Relaxed structures from a DFT study of one Bi atom on free-standing monolayer h-BN with a single B vacancy whose 3 rim atoms are replaced by O

They can include metastable forms and reference structures, such as a clean host or a free molecule. Learned potentials proposed many of the starting structures, and made any amorphous part.

A slab (B35BiN33O3, net moment 1 μB), relaxed in r2SCAN+rVV10:
72
Lattice="14.9964 0 0 -7.4982 12.9873 0 0 0 14" pbc="T T F"
O -6.163 12.216 5.349
O 6.16 12.216 5.348
B 4.999 0 5.396
B 7.497 0.001 5.403
B 9.995 0 5.395
N 2.458 1.42 5.373
N 4.986 1.442 5.394
N 7.497 1.444 5.401
N 10.008 1.442 5.394
N 12.536 1.42 5.373
O -0.001 1.544 5.351
B -1.219 2.175 5.37
B 1.217 2.175 5.37
B 3.722 2.15 5.388
B 6.241 2.164 5.399
B 8.753 2.164 5.399
B 11.272 2.15 5.388
N -1.251 3.616 5.387
N 1.249 3.616 5.387
N 3.741 3.599 5.394
N 6.245 3.607 5.399
N 8.749 3.607 5.399
N 11.253 3.599 5.394
B -2.501 4.331 5.396
B -0.001 4.338 5.393
B 2.499 4.331 5.396
B 4.994 4.325 5.399
B 7.497 4.33 5.4
B 10 4.325 5.399
N -2.502 5.773 5.403
N -0.001 5.777 5.403
N 2.499 5.773 5.403
N 4.998 5.772 5.401
N 7.497 5.775 5.399
N 9.995 5.772 5.4
B -1.252 6.495 5.405
B 1.25 6.495 5.406
B 3.749 6.493 5.403
B 6.249 6.5 5.398
B 8.745 6.5 5.398
B 11.245 6.493 5.403
N -3.75 7.936 5.403
N -1.251 7.937 5.408
N 1.248 7.937 5.408
N 3.748 7.936 5.403
N 6.252 7.948 5.394
N 8.742 7.948 5.394
B -4.999 8.657 5.395
B -2.5 8.657 5.405
B -0.001 8.659 5.409
B 2.497 8.657 5.405
B 4.996 8.657 5.395
B 7.497 8.688 5.387
N -4.993 10.097 5.386
N -2.497 10.099 5.403
N -0.001 10.101 5.409
N 2.494 10.099 5.403
N 4.99 10.097 5.386
N 7.497 10.148 5.372
B -6.225 10.846 5.369
B -3.743 10.819 5.392
B -1.249 10.823 5.405
B 1.247 10.823 5.405
B 3.741 10.819 5.392
B 6.223 10.846 5.368
N -3.743 12.262 5.387
N -1.25 12.267 5.403
N 1.247 12.267 5.403
N 3.74 12.262 5.386
B -5.008 12.955 5.369
B 5.005 12.955 5.369
Bi 7.493 12.976 8.652

A slab (B35BiN33O3, net moment 1 μB), relaxed in r2SCAN+rVV10:
72
Lattice="14.9964 0 0 -7.4982 12.9873 0 0 0 14" pbc="T T F"
Bi 6.917 11.999 5.597
O 12.669 0.146 5.777
B 12.234 0.242 7.052
B 6.356 10.662 7.445
N 3.737 12.289 7.607
N 5.052 10.094 7.716
B 3.79 10.848 7.713
O -0.019 1.54 7.797
N 12.502 1.482 7.799
B -1.242 2.19 7.892
N 2.548 10.113 7.95
B 2.513 12.984 7.936
N 2.452 1.395 8.038
B 1.207 2.157 7.965
B 5.032 8.66 7.996
N 7.558 10.07 7.989
O -6.153 12.167 8.04
N 10.012 1.443 8.067
B 3.723 2.13 8.116
B 11.267 2.174 8.081
N -1.24 3.614 8.135
N 1.256 3.599 8.071
N 3.747 3.58 8.133
B 0.012 4.331 8.143
B 2.508 4.318 8.12
N 2.521 5.765 8.147
B 3.771 6.49 8.139
N 3.782 7.938 8.071
N 6.275 7.928 8.141
B 2.537 8.669 8.053
B -6.184 10.79 8.115
B 1.288 10.821 8.063
N 1.27 12.261 8.084
B -4.998 12.93 8.088
N 4.989 1.425 8.168
N 7.505 1.433 8.194
B 6.249 2.148 8.203
B 8.762 2.154 8.195
N 6.253 3.591 8.231
B 5.002 4.308 8.189
N 0.025 5.772 8.218
N 5.013 5.757 8.186
B 1.277 6.495 8.173
B 6.264 6.481 8.224
N 1.286 7.941 8.152
B 7.534 8.632 8.196
B 0.034 8.655 8.207
N 0.038 10.097 8.178
B -1.215 10.813 8.232
N -3.732 12.243 8.187
N -1.231 12.255 8.208
B -2.484 12.972 8.19
B 0.02 12.978 8.168
N 8.759 3.595 8.299
N 11.264 3.603 8.288
B -2.485 4.327 8.263
B 7.507 4.313 8.291
B 10.012 4.315 8.343
N -2.475 5.767 8.344
N 7.511 5.758 8.318
B -1.224 6.489 8.29
N -1.216 7.931 8.296
B -2.467 8.645 8.337
N -4.959 10.07 8.292
N -2.464 10.088 8.302
B -3.713 10.801 8.271
N 10.017 5.758 8.403
B -3.726 6.478 8.391
B 8.766 6.473 8.372
N -3.718 7.921 8.393
N 8.773 7.917 8.36
B -4.967 8.63 8.359

A slab (B35N33O3), relaxed in r2SCAN+rVV10:
71
Lattice="14.9964 0 0 -7.4982 12.9873 0 0 0 14" pbc="T T F"
N 2.458 1.383 7.005
N 4.986 1.404 6.995
N 7.497 1.407 6.99
N 10.008 1.404 6.995
N 12.536 1.383 7.005
O -0.001 1.506 7.012
B -1.218 2.136 7.006
B 1.216 2.136 7.006
B 3.722 2.112 6.998
B 6.241 2.126 6.991
B 8.753 2.126 6.991
B 11.272 2.112 6.998
N -1.251 3.579 7
N 1.249 3.579 7
N 3.741 3.561 6.995
N 6.245 3.569 6.99
N 8.749 3.569 6.99
N 11.254 3.561 6.995
B -0.001 4.3 6.998
B 2.498 4.293 6.995
B 4.994 4.287 6.991
B 7.497 4.292 6.989
B 10.001 4.287 6.991
B 12.496 4.293 6.995
N -2.502 5.736 6.991
N -0.001 5.74 6.992
N 2.499 5.736 6.992
N 4.998 5.734 6.99
N 7.497 5.737 6.99
N 9.996 5.734 6.99
B -1.252 6.458 6.991
B 1.25 6.458 6.991
B 3.749 6.456 6.991
B 6.249 6.462 6.991
B 8.745 6.462 6.991
B 11.245 6.456 6.991
N -3.75 7.898 6.991
N -1.251 7.899 6.989
N 1.248 7.899 6.989
N 3.748 7.898 6.991
N 6.252 7.91 6.995
N 8.742 7.91 6.995
B -2.5 8.619 6.991
B -0.001 8.621 6.988
B 2.497 8.619 6.991
B 4.996 8.62 6.995
B 9.998 8.62 6.995
B 7.497 8.651 6.998
N -4.993 10.059 7
N -2.496 10.061 6.992
N -0.001 10.063 6.989
N 2.494 10.061 6.992
N 4.99 10.059 6.999
N 7.497 10.11 7.005
B -6.226 10.809 7.006
B -3.743 10.781 6.997
B -1.249 10.785 6.991
B 1.247 10.785 6.991
B 3.741 10.781 6.997
B 6.223 10.809 7.005
O -6.163 12.178 7.011
N -3.743 12.224 7
N -1.25 12.229 6.991
N 1.247 12.229 6.991
N 3.741 12.224 7
O 6.16 12.178 7.011
B -5.009 12.917 7.006
B -2.499 12.949 6.995
B 2.497 12.949 6.995
B 5.006 12.917 7.005
B -0.001 12.951 6.991
